Relaxed surfaces of ZrSn2 (Fddd)

Miller indices refer to the conventional cell with roughly a = 5.7 Å, b = 9.7 Å, c = 9.9 Å. A slab's termination, or an adsorbate's site, needn't be the most stable one. Unless it was free, the lattice is the bulk crystal's, which may come from another functional.

A (111) slab (8 Sn and 4 Zr atoms), relaxed in r2SCAN:
12
Lattice="5.6054 0 0 -1.4451 5.5473 0 0 0 23.4103" pbc="T T F"
Sn 0.169 2.157 7.657
Sn 2.715 5.14 8.472
Zr 2.897 2.277 8.986
Zr 0.027 4.485 10.051
Sn 0.068 1.484 10.459
Sn 2.892 3.795 11.495
Sn 2.889 0.797 11.916
Sn 0.107 3.108 12.951
Zr 0.148 0.107 13.359
Zr 2.883 2.315 14.424
Sn 1.62 4.999 14.938
Sn 0.005 2.435 15.753

A (111) slab with O added as an adsorbate (1 O, 16 Sn and 8 Zr atoms), relaxed in r2SCAN with the first 12 atoms held:
25
Lattice="4.1604 5.5473 0 -7.0505 5.5473 0 0 0 23.4103" pbc="T T F"
Sn 0.169 2.157 6.407
Sn -1.276 7.705 6.407
Sn -2.89 5.14 7.222
Sn 2.715 5.14 7.222
Zr -2.708 2.277 7.736
Zr -4.153 7.825 7.736
Zr -5.579 4.485 8.801
Zr 0.027 4.485 8.801
Sn 0.068 1.484 9.209
Sn -1.377 7.031 9.209
Sn -2.714 3.795 10.245
Sn -4.159 9.342 10.245
Sn 1.411 6.337 10.743
Sn -4.152 6.354 10.701
Sn 0.131 3.072 11.693
Sn -1.252 8.648 11.792
Zr -1.36 5.62 12.095
Zr -6.978 5.573 12.228
Zr -2.744 2.543 13.118
Zr -4.176 8.223 13.199
O 3.281 4.572 13.603
Sn -4.024 5.169 13.742
Sn -0.117 2.991 14.547
Sn 0.639 5.743 14.539
Sn -1.724 7.417 14.663

A (111) slab with O added as an adsorbate (1 O, 16 Sn and 8 Zr atoms), relaxed in r2SCAN with the first 12 atoms held:
25
Lattice="4.1604 5.5473 0 -7.0505 5.5473 0 0 0 23.4103" pbc="T T F"
Sn 0.169 2.157 6.407
Sn -1.276 7.705 6.407
Sn -2.89 5.14 7.222
Sn 2.715 5.14 7.222
Zr -2.708 2.277 7.736
Zr -4.153 7.825 7.736
Zr -5.579 4.485 8.801
Zr 0.027 4.485 8.801
Sn 0.068 1.484 9.209
Sn -1.377 7.031 9.209
Sn -2.714 3.795 10.245
Sn -4.159 9.342 10.245
Sn -4.198 6.321 10.701
Sn 1.425 6.336 10.665
Sn 0.118 3.131 11.671
Sn -1.347 8.726 11.666
Zr -1.316 5.688 12.154
Zr -0.067 0.208 12.326
Zr -4.066 7.948 13.1
Zr -2.554 2.24 13.168
Sn -3.901 5.049 13.743
Sn 1.232 4.68 13.825
O -0.904 1.303 13.942
Sn -1.362 8.126 14.49
Sn 0.865 1.702 15.213

A (111) slab (16 Sn and 8 Zr atoms), relaxed in r2SCAN with the first 12 atoms held:
24
Lattice="4.1604 5.5473 0 -7.0505 5.5473 0 0 0 23.4103" pbc="T T F"
Sn 0.169 2.157 6.407
Sn -1.276 7.705 6.407
Sn -2.89 5.14 7.222
Sn 2.715 5.14 7.222
Zr -2.708 2.277 7.736
Zr -4.153 7.825 7.736
Zr -5.579 4.485 8.801
Zr 0.027 4.485 8.801
Sn 0.068 1.484 9.209
Sn -1.377 7.031 9.209
Sn -2.714 3.795 10.245
Sn -4.159 9.342 10.245
Sn -4.16 6.343 10.667
Sn 1.445 6.343 10.668
Sn 0.098 3.101 11.713
Sn -1.345 8.649 11.714
Zr -6.897 5.651 12.104
Zr -1.293 5.652 12.104
Zr -2.731 2.306 13.18
Zr -4.173 7.854 13.179
Sn -3.986 4.987 13.687
Sn 1.62 4.986 13.685
Sn 0.004 2.405 14.516
Sn -1.441 7.945 14.516
